Relaxed structures from a DFT study of Zr on Rh's site at the antiphase boundary on (110) in RhAl (Pm-3m)

They can include metastable forms and reference structures, such as a clean host or a free molecule. Learned potentials proposed many of the starting structures, and made any amorphous part.

A guest at one site (Al66Rh65Zr), relaxed in r2SCAN:
132
Lattice="0 8.4251 0 -8.9361 0 0 -1.4894 0.828 23.3657" pbc="T T T"
Rh -8.933 1.667 0.916
Rh -5.955 1.667 0.916
Rh -2.976 1.668 0.916
Al -7.444 3.773 0.918
Al -4.466 3.774 0.916
Al -1.485 3.774 0.916
Rh -8.933 5.881 0.918
Rh -5.955 5.88 0.918
Rh -2.976 5.88 0.915
Al -7.444 7.986 0.92
Al -4.465 7.985 0.921
Al -1.486 7.986 0.92
Al -7.444 1.667 3.023
Al -4.467 1.665 3.021
Al -1.485 1.665 3.021
Rh -8.934 3.774 3.01
Rh -5.954 3.774 3.009
Rh -2.976 3.776 3.006
Al -7.444 5.88 3.025
Al -4.465 5.882 3.022
Al -1.488 5.882 3.022
Rh -8.933 7.986 3.015
Rh -5.956 7.986 3.015
Rh -2.976 7.986 3.012
Rh -8.936 1.669 5.104
Rh -5.953 1.669 5.104
Rh -2.977 1.662 5.1
Al -7.444 3.772 5.118
Al -4.452 3.773 5.111
Al -1.502 3.773 5.111
Rh -8.936 5.879 5.108
Rh -5.954 5.879 5.107
Rh -2.977 5.885 5.11
Al -7.444 7.988 5.132
Al -4.47 7.985 5.13
Al -1.484 7.985 5.13
Al -7.444 1.652 7.248
Al -4.452 1.659 7.248
Al -1.502 1.659 7.248
Rh -8.96 3.756 7.162
Rh -5.932 3.757 7.163
Rh -2.978 3.761 7.188
Al -7.444 5.895 7.236
Rh -8.937 7.993 7.198
Rh -5.954 7.992 7.198
Rh -2.977 7.981 7.196
Al -4.458 5.872 7.258
Al -1.496 5.872 7.256
Al -7.447 3.844 9.13
Rh -8.923 1.627 9.337
Rh -5.963 1.623 9.337
Rh -2.976 1.6 9.302
Rh -8.942 5.84 9.278
Rh -5.948 5.838 9.281
Rh -2.975 5.765 9.306
Al -4.482 3.714 9.39
Al -1.473 3.715 9.389
Al -7.446 7.948 9.396
Al -4.428 7.905 9.358
Al -1.527 7.906 9.358
Zr -7.444 2.421 11.483
Al -2.974 0.486 11.607
Al -2.973 4.586 11.609
Al -8.998 4.785 11.622
Al -5.886 4.784 11.624
Al -9.101 8.686 11.618
Al -5.784 8.685 11.619
Rh -4.569 2.565 11.717
Rh -1.382 2.565 11.718
Rh -4.393 6.75 11.716
Rh -7.443 6.792 11.701
Rh -1.558 6.75 11.718
Al -2.976 2.501 13.722
Al -8.927 6.715 13.747
Al -5.959 6.715 13.746
Rh -7.442 8.879 13.735
Rh -7.443 4.573 13.76
Rh -4.453 4.6 13.804
Rh -1.495 4.599 13.805
Al -2.975 6.71 13.78
Rh -4.451 8.822 13.814
Rh -1.498 8.822 13.815
Al -8.991 2.512 13.853
Al -5.894 2.512 13.853
Rh -7.442 2.492 15.897
Rh -4.449 2.494 15.917
Rh -1.497 2.494 15.919
Al -8.925 4.608 15.863
Al -5.961 4.607 15.862
Al -2.975 4.603 15.876
Rh -7.443 6.714 15.88
Rh -4.471 6.704 15.886
Rh -1.479 6.705 15.887
Al -8.923 8.81 15.862
Al -5.963 8.811 15.862
Al -2.975 8.81 15.883
Al -8.932 2.494 17.983
Al -5.953 2.494 17.983
Al -2.975 2.494 18
Rh -7.443 4.599 17.982
Rh -4.466 4.603 17.988
Rh -1.485 4.603 17.988
Al -8.93 6.707 17.977
Al -5.957 6.707 17.977
Al -2.976 6.706 17.976
Rh -7.443 8.815 17.986
Rh -4.466 8.808 17.988
Rh -1.484 8.808 17.988
Rh -7.443 2.495 20.087
Rh -4.466 2.494 20.087
Rh -1.485 2.494 20.086
Al -8.932 4.601 20.08
Al -5.955 4.601 20.081
Al -2.975 4.602 20.082
Rh -7.444 6.706 20.082
Rh -4.466 6.706 20.084
Rh -1.486 6.706 20.083
Al -8.932 8.812 20.082
Al -5.955 8.812 20.082
Al -2.976 8.811 20.082
Al -8.933 2.494 22.185
Al -5.955 2.495 22.185
Al -2.975 2.494 22.184
Rh -7.444 4.602 22.183
Rh -4.466 4.601 22.182
Rh -1.486 4.601 22.182
Al -8.933 6.707 22.183
Al -5.955 6.707 22.183
Al -2.975 6.707 22.183
Rh -7.444 8.812 22.184
Rh -4.465 8.814 22.183
Rh -1.486 8.813 22.183

A guest at one site (Al66Rh65Zr), relaxed in r2SCAN:
132
Lattice="0 8.4251 0 -8.9361 0 0 -1.4894 0.828 23.3657" pbc="T T T"
Rh -8.933 1.666 0.921
Rh -5.955 1.666 0.922
Rh -2.976 1.666 0.921
Al -7.444 3.772 0.926
Al -4.465 3.772 0.925
Al -1.486 3.772 0.926
Rh -8.933 5.878 0.922
Rh -5.954 5.879 0.922
Rh -2.976 5.879 0.923
Al -7.444 7.984 0.925
Al -4.465 7.984 0.926
Al -1.486 7.985 0.925
Al -7.445 1.665 3.026
Al -4.465 1.665 3.024
Al -1.486 1.666 3.024
Rh -8.933 3.773 3.014
Rh -5.954 3.773 3.014
Rh -2.976 3.771 3.014
Al -7.444 5.877 3.028
Al -4.466 5.877 3.029
Al -1.486 5.877 3.029
Rh -8.933 7.983 3.012
Rh -5.955 7.984 3.012
Rh -2.976 7.985 3.014
Rh -8.936 1.664 5.1
Rh -5.954 1.664 5.1
Rh -2.977 1.664 5.102
Al -7.444 3.771 5.13
Al -4.465 3.77 5.13
Al -1.488 3.77 5.13
Rh -8.933 5.876 5.106
Rh -5.956 5.876 5.106
Rh -2.976 5.875 5.105
Al -7.444 7.979 5.125
Al -4.469 7.979 5.124
Al -1.484 7.979 5.124
Al -7.444 1.655 7.222
Al -4.454 1.656 7.241
Al -1.497 1.655 7.241
Rh -8.935 3.764 7.182
Rh -5.954 3.765 7.182
Rh -2.976 3.763 7.188
Rh -8.933 7.97 7.179
Rh -5.955 7.969 7.179
Rh -2.977 7.968 7.173
Al -7.444 5.865 7.264
Al -4.469 5.86 7.256
Al -1.482 5.861 7.256
Rh -8.933 1.609 9.235
Rh -5.952 1.608 9.234
Rh -2.975 1.58 9.288
Rh -8.934 5.803 9.306
Rh -5.951 5.801 9.306
Rh -2.974 5.79 9.291
Al -4.438 7.901 9.316
Al -1.515 7.901 9.314
Al -7.444 3.71 9.356
Al -4.465 3.704 9.37
Al -1.488 3.706 9.37
Al -7.444 7.915 9.354
Al -9.087 0.476 11.387
Al -5.801 0.478 11.391
Al -2.974 0.457 11.621
Al -8.927 4.664 11.597
Al -5.956 4.663 11.598
Al -2.975 4.682 11.588
Rh -4.448 2.596 11.687
Rh -1.502 2.597 11.687
Rh -4.471 6.799 11.683
Rh -1.48 6.798 11.683
Rh -7.445 2.503 11.75
Rh -7.443 6.854 11.787
Zr -7.448 8.795 13.622
Al -2.975 2.452 13.733
Al -9.029 2.637 13.746
Al -5.857 2.634 13.745
Al -2.975 6.767 13.723
Rh -7.442 4.616 13.793
Rh -4.409 4.609 13.811
Rh -1.542 4.609 13.812
Al -9.051 6.571 13.769
Al -5.836 6.574 13.769
Rh -4.524 8.822 13.815
Rh -1.421 8.822 13.814
Rh -7.444 2.469 15.862
Rh -4.455 2.496 15.904
Rh -1.496 2.496 15.904
Al -8.922 4.601 15.886
Al -5.965 4.6 15.886
Al -2.975 4.599 15.9
Rh -7.444 6.734 15.871
Rh -4.449 6.703 15.91
Rh -1.502 6.704 15.91
Al -2.976 8.816 15.855
Al -8.988 8.815 15.969
Al -5.899 8.815 15.967
Al -8.926 2.5 17.981
Al -5.962 2.499 17.98
Al -2.976 2.497 17.991
Rh -7.444 4.602 18.002
Rh -4.47 4.599 17.997
Rh -1.483 4.599 17.997
Al -8.927 6.702 17.983
Al -5.96 6.702 17.983
Al -2.976 6.702 17.997
Rh -7.444 8.813 18.004
Rh -4.452 8.812 18.017
Rh -1.499 8.812 18.017
Rh -7.444 2.493 20.092
Rh -4.466 2.496 20.094
Rh -1.486 2.496 20.093
Al -8.932 4.6 20.094
Al -5.956 4.6 20.093
Al -2.976 4.6 20.092
Rh -7.444 6.709 20.093
Rh -4.466 6.703 20.095
Rh -1.486 6.703 20.095
Al -8.933 8.813 20.096
Al -5.954 8.813 20.095
Al -2.976 8.812 20.109
Al -8.933 2.494 22.19
Al -5.955 2.494 22.19
Al -2.976 2.495 22.191
Rh -7.444 4.6 22.191
Rh -4.466 4.6 22.192
Rh -1.487 4.6 22.191
Al -8.933 6.706 22.192
Al -5.955 6.706 22.192
Al -2.976 6.705 22.192
Rh -7.444 8.813 22.192
Rh -4.466 8.813 22.193
Rh -1.486 8.813 22.192

A guest at one site (Al66Rh65Zr), relaxed in r2SCAN:
132
Lattice="0 8.4251 0 -8.9361 0 0 -1.4894 0.828 23.3657" pbc="T T T"
Rh -8.932 1.665 0.932
Rh -5.955 1.666 0.931
Rh -2.977 1.665 0.932
Al -7.444 3.772 0.933
Al -4.466 3.772 0.933
Al -1.487 3.772 0.934
Rh -8.934 5.878 0.93
Rh -5.955 5.878 0.932
Rh -2.976 5.878 0.931
Al -7.444 7.983 0.934
Al -4.466 7.983 0.934
Al -1.487 7.983 0.935
Al -7.444 1.664 3.037
Al -4.466 1.665 3.037
Al -1.487 1.665 3.037
Rh -8.933 3.772 3.021
Rh -5.955 3.772 3.022
Rh -2.977 3.771 3.021
Al -7.445 5.877 3.037
Al -4.466 5.877 3.036
Al -1.486 5.877 3.037
Rh -8.933 7.984 3.022
Rh -5.955 7.985 3.023
Rh -2.976 7.985 3.022
Rh -8.934 1.663 5.111
Rh -5.956 1.663 5.111
Rh -2.976 1.665 5.11
Al -7.445 3.768 5.138
Al -4.467 3.769 5.137
Al -1.486 3.769 5.136
Rh -8.933 5.876 5.112
Rh -5.956 5.876 5.112
Rh -2.977 5.875 5.108
Al -7.445 7.98 5.14
Al -4.466 7.98 5.138
Al -1.486 7.98 5.138
Rh -8.933 3.758 7.189
Rh -5.956 3.757 7.188
Rh -2.976 3.761 7.185
Rh -8.934 7.97 7.19
Rh -5.956 7.971 7.19
Rh -2.976 7.97 7.183
Al -7.444 1.65 7.259
Al -4.467 1.65 7.256
Al -1.484 1.651 7.255
Al -7.444 5.864 7.262
Al -4.465 5.866 7.257
Al -1.487 5.866 7.257
Rh -8.928 1.577 9.286
Rh -5.957 1.577 9.286
Rh -2.973 1.57 9.272
Al -4.46 3.708 9.346
Al -1.493 3.709 9.347
Rh -8.936 5.792 9.288
Rh -5.949 5.792 9.286
Rh -2.975 5.804 9.285
Al -7.444 3.705 9.365
Al -7.444 7.91 9.369
Al -4.469 7.915 9.367
Al -1.484 7.916 9.368
Al -2.974 0.446 11.579
Al -8.924 0.455 11.588
Al -5.961 0.455 11.587
Rh -7.444 2.591 11.648
Rh -4.416 2.589 11.616
Rh -1.537 2.59 11.615
Al -8.931 4.679 11.586
Al -5.953 4.68 11.586
Al -2.975 4.697 11.576
Rh -7.445 6.787 11.679
Rh -4.475 6.802 11.677
Rh -1.476 6.802 11.677
Al -9.048 2.524 13.546
Al -5.838 2.524 13.549
Al -2.975 2.513 13.725
Al -8.921 6.727 13.703
Al -5.966 6.727 13.702
Al -2.975 6.731 13.694
Rh -7.442 4.59 13.832
Rh -4.447 4.627 13.773
Rh -1.501 4.626 13.773
Rh -4.454 8.827 13.781
Rh -1.493 8.828 13.782
Rh -7.441 8.872 13.85
Zr -7.446 2.475 15.788
Rh -4.514 2.494 15.888
Rh -1.432 2.495 15.888
Al -2.975 4.549 15.855
Al -9.021 4.728 15.863
Al -5.865 4.725 15.861
Rh -7.443 6.712 15.88
Rh -4.414 6.703 15.887
Rh -1.536 6.702 15.887
Al -9.037 8.678 15.878
Al -5.849 8.68 15.877
Al -2.975 8.865 15.856
Al -2.976 2.492 17.961
Rh -7.444 4.579 17.967
Rh -4.454 4.601 17.999
Rh -1.497 4.601 18
Al -8.921 6.704 17.995
Al -5.966 6.704 17.995
Al -2.976 6.702 18
Rh -7.444 8.832 17.975
Rh -4.451 8.805 18.005
Rh -1.5 8.805 18.005
Al -9.001 2.492 18.088
Al -5.887 2.492 18.087
Rh -7.443 2.491 20.11
Rh -4.449 2.491 20.122
Rh -1.502 2.491 20.123
Al -8.927 4.603 20.091
Al -5.961 4.603 20.091
Al -2.976 4.603 20.098
Rh -7.444 6.704 20.107
Rh -4.47 6.703 20.097
Rh -1.483 6.703 20.098
Al -8.927 8.805 20.094
Al -5.96 8.805 20.093
Al -2.976 8.804 20.103
Al -8.933 2.492 22.204
Al -5.955 2.492 22.204
Al -2.976 2.492 22.22
Rh -7.444 4.599 22.197
Rh -4.465 4.601 22.199
Rh -1.487 4.601 22.199
Al -8.933 6.705 22.202
Al -5.955 6.704 22.202
Al -2.976 6.704 22.199
Rh -7.444 8.811 22.199
Rh -4.466 8.808 22.2
Rh -1.486 8.808 22.2

A guest at one site (Al66Rh65Zr), relaxed in r2SCAN:
132
Lattice="0 8.4251 0 -8.9361 0 0 -1.4894 0.828 23.3657" pbc="T T T"
Al -7.438 3.778 0.94
Al -4.472 3.778 0.939
Al -1.487 3.78 0.946
Rh -8.929 5.878 0.939
Rh -2.981 5.878 0.938
Al -7.439 7.977 0.941
Al -4.472 7.978 0.94
Al -1.487 7.975 0.947
Rh -8.953 1.666 0.971
Rh -5.955 1.666 0.953
Rh -2.956 1.666 0.971
Rh -5.955 5.878 0.951
Rh -8.934 3.774 3.038
Rh -5.955 3.772 3.036
Rh -2.977 3.774 3.038
Al -1.487 5.877 3.05
Rh -8.934 7.981 3.038
Rh -5.955 7.984 3.036
Rh -2.977 7.981 3.038
Al -7.443 1.664 3.057
Al -4.467 1.664 3.057
Al -1.487 1.664 3.076
Al -7.445 5.877 3.054
Al -4.466 5.877 3.053
Rh -8.932 1.663 5.131
Rh -5.956 1.663 5.129
Rh -2.979 1.663 5.13
Rh -8.935 5.875 5.127
Rh -5.956 5.875 5.128
Rh -2.977 5.876 5.128
Al -7.445 3.769 5.154
Al -4.467 3.768 5.154
Al -1.487 3.769 5.156
Al -7.444 7.979 5.155
Al -4.467 7.979 5.155
Al -1.487 7.978 5.156
Rh -8.934 3.757 7.205
Rh -5.956 3.757 7.206
Rh -2.978 3.757 7.205
Rh -8.934 7.969 7.205
Rh -5.956 7.969 7.206
Rh -2.978 7.97 7.206
Al -7.444 1.65 7.277
Al -4.466 1.65 7.277
Al -1.487 1.65 7.275
Al -7.444 5.863 7.275
Al -4.466 5.863 7.275
Al -1.486 5.863 7.276
Rh -8.935 1.576 9.3
Rh -5.952 1.576 9.3
Rh -2.974 1.576 9.301
Rh -8.931 5.79 9.302
Rh -5.954 5.791 9.301
Rh -2.976 5.788 9.3
Al -7.444 3.7 9.382
Al -4.466 3.7 9.381
Al -1.486 3.701 9.38
Al -7.445 7.913 9.383
Al -4.466 7.912 9.384
Al -1.487 7.911 9.383
Al -8.932 0.459 11.596
Al -5.954 0.459 11.596
Al -2.975 0.459 11.595
Al -8.93 4.674 11.596
Al -5.955 4.675 11.596
Al -2.975 4.674 11.595
Rh -7.444 2.582 11.674
Rh -4.471 2.584 11.673
Rh -1.484 2.585 11.672
Rh -7.445 6.798 11.677
Rh -4.463 6.796 11.679
Rh -1.487 6.795 11.679
Al -8.931 2.511 13.698
Al -5.956 2.511 13.698
Al -2.975 2.511 13.678
Al -8.931 6.723 13.703
Al -5.955 6.723 13.702
Al -2.975 6.723 13.707
Rh -7.442 4.614 13.774
Rh -4.464 4.619 13.775
Rh -1.484 4.619 13.775
Rh -7.442 8.83 13.775
Rh -4.464 8.826 13.775
Rh -1.485 8.826 13.774
Rh -7.443 2.497 15.845
Rh -4.442 2.497 15.825
Rh -1.507 2.497 15.826
Al -8.925 4.612 15.833
Al -5.96 4.612 15.832
Al -2.974 4.615 15.826
Rh -7.442 6.71 15.848
Al -8.925 8.81 15.833
Al -5.96 8.81 15.833
Al -2.974 8.808 15.827
Rh -4.467 6.71 15.86
Rh -1.481 6.71 15.861
Al -9.019 2.496 17.822
Al -5.866 2.496 17.822
Al -8.918 6.708 17.933
Al -5.967 6.708 17.933
Al -2.975 6.708 17.933
Al -2.974 2.495 17.963
Rh -7.441 4.58 17.985
Rh -4.452 4.607 17.953
Rh -1.497 4.606 17.954
Rh -7.442 8.833 17.988
Rh -4.452 8.808 17.954
Rh -1.496 8.808 17.955
Zr -7.443 2.494 20.071
Rh -4.502 2.493 20.076
Rh -1.45 2.493 20.076
Al -2.975 4.555 20.072
Al -9.021 4.721 20.073
Al -5.866 4.722 20.072
Rh -7.444 6.705 20.076
Rh -4.42 6.706 20.075
Rh -1.531 6.706 20.075
Al -9.02 8.692 20.075
Al -5.867 8.691 20.074
Al -2.976 8.857 20.073
Al -2.977 2.494 22.178
Rh -7.445 4.582 22.173
Rh -4.455 4.605 22.202
Rh -1.499 4.605 22.203
Al -8.922 6.706 22.209
Al -5.968 6.706 22.209
Al -2.976 6.706 22.21
Rh -7.446 8.829 22.175
Rh -4.454 8.806 22.202
Rh -1.499 8.806 22.203
Al -9.02 2.493 22.319
Al -5.869 2.493 22.321

A guest at one site (Al66Rh65Zr), relaxed in r2SCAN:
132
Lattice="0 8.4251 0 -8.9361 0 0 -1.4894 0.828 23.3657" pbc="T T T"
Rh -5.956 1.649 0.911
Rh -8.946 1.672 0.941
Rh -2.965 1.672 0.941
Rh -8.946 5.873 0.941
Rh -5.956 5.898 0.912
Rh -2.965 5.873 0.941
Al -1.488 7.985 0.92
Al -7.431 3.772 0.95
Al -4.479 3.773 0.95
Al -1.487 3.772 0.951
Al -7.531 7.985 1.06
Al -4.379 7.985 1.061
Rh -8.93 3.772 3.038
Rh -2.981 3.772 3.037
Al -7.438 1.672 3.051
Al -4.472 1.672 3.05
Al -1.487 1.674 3.057
Rh -5.955 3.772 3.051
Al -7.438 5.871 3.051
Al -4.473 5.871 3.05
Al -1.487 5.868 3.057
Rh -8.954 7.985 3.07
Rh -5.955 7.985 3.052
Rh -2.955 7.985 3.07
Rh -8.934 1.666 5.135
Rh -5.956 1.663 5.134
Rh -2.977 1.666 5.135
Rh -8.934 5.873 5.135
Rh -5.956 5.876 5.134
Rh -2.977 5.873 5.135
Al -7.445 3.768 5.164
Al -4.466 3.768 5.163
Al -1.487 3.768 5.16
Al -7.443 7.98 5.168
Al -4.467 7.98 5.168
Al -1.487 7.98 5.187
Rh -8.935 3.757 7.213
Rh -5.956 3.757 7.213
Rh -2.977 3.757 7.213
Rh -8.932 7.97 7.217
Rh -5.955 7.97 7.216
Rh -2.979 7.969 7.217
Al -7.444 1.651 7.282
Al -4.466 1.651 7.282
Al -1.487 1.651 7.284
Al -7.443 5.862 7.283
Al -4.466 5.861 7.282
Al -1.486 5.861 7.284
Rh -8.931 1.577 9.308
Rh -5.954 1.577 9.309
Rh -2.976 1.576 9.309
Rh -8.932 5.789 9.309
Rh -5.953 5.788 9.31
Rh -2.975 5.788 9.31
Al -7.445 3.7 9.39
Al -4.466 3.699 9.391
Al -1.487 3.699 9.391
Al -7.444 7.911 9.394
Al -4.466 7.912 9.394
Al -1.486 7.912 9.392
Al -8.932 0.46 11.601
Al -5.955 0.461 11.6
Al -2.976 0.461 11.603
Al -8.932 4.673 11.603
Al -5.953 4.672 11.604
Al -2.975 4.673 11.604
Rh -7.446 2.584 11.685
Rh -4.466 2.584 11.686
Rh -1.487 2.584 11.685
Rh -7.444 6.795 11.686
Rh -4.467 6.796 11.686
Rh -1.486 6.796 11.685
Al -8.932 2.511 13.712
Al -5.955 2.511 13.712
Al -2.976 2.511 13.711
Al -8.932 6.721 13.712
Al -5.955 6.721 13.713
Al -2.975 6.721 13.711
Rh -7.442 4.616 13.781
Rh -4.463 4.615 13.782
Rh -1.485 4.615 13.781
Rh -7.443 8.828 13.778
Rh -4.467 8.828 13.778
Rh -1.484 8.828 13.777
Al -8.932 4.605 15.831
Al -5.953 4.605 15.831
Al -2.975 4.605 15.834
Al -8.931 8.818 15.827
Al -5.955 8.818 15.826
Al -2.975 8.818 15.808
Rh -7.443 2.496 15.861
Rh -4.464 2.5 15.86
Rh -1.485 2.5 15.86
Rh -7.442 6.71 15.861
Rh -4.464 6.707 15.86
Rh -1.485 6.707 15.86
Al -8.925 2.501 17.944
Al -5.96 2.502 17.944
Al -2.975 2.504 17.937
Rh -7.443 4.6 17.944
Al -8.926 6.701 17.944
Al -5.96 6.7 17.944
Al -2.975 6.698 17.938
Rh -7.443 8.812 17.942
Rh -4.444 8.813 17.924
Rh -1.507 8.813 17.924
Rh -4.469 4.6 17.957
Rh -1.481 4.6 17.957
Al -9.019 8.812 19.934
Al -5.867 8.812 19.935
Al -8.919 4.6 20.044
Al -5.967 4.6 20.044
Al -2.975 4.6 20.043
Rh -7.442 2.474 20.083
Rh -4.452 2.5 20.053
Rh -1.497 2.499 20.054
Rh -7.442 6.724 20.084
Rh -4.452 6.7 20.053
Rh -1.497 6.7 20.054
Al -2.974 8.813 20.074
Al -2.976 2.45 22.18
Al -9.02 2.613 22.18
Al -5.867 2.614 22.18
Rh -7.444 4.6 22.18
Rh -4.421 4.6 22.18
Rh -1.53 4.6 22.18
Al -9.021 6.587 22.18
Al -5.867 6.587 22.18
Al -2.976 6.75 22.18
Zr -7.444 8.813 22.18
Rh -4.499 8.813 22.18
Rh -1.453 8.812 22.181
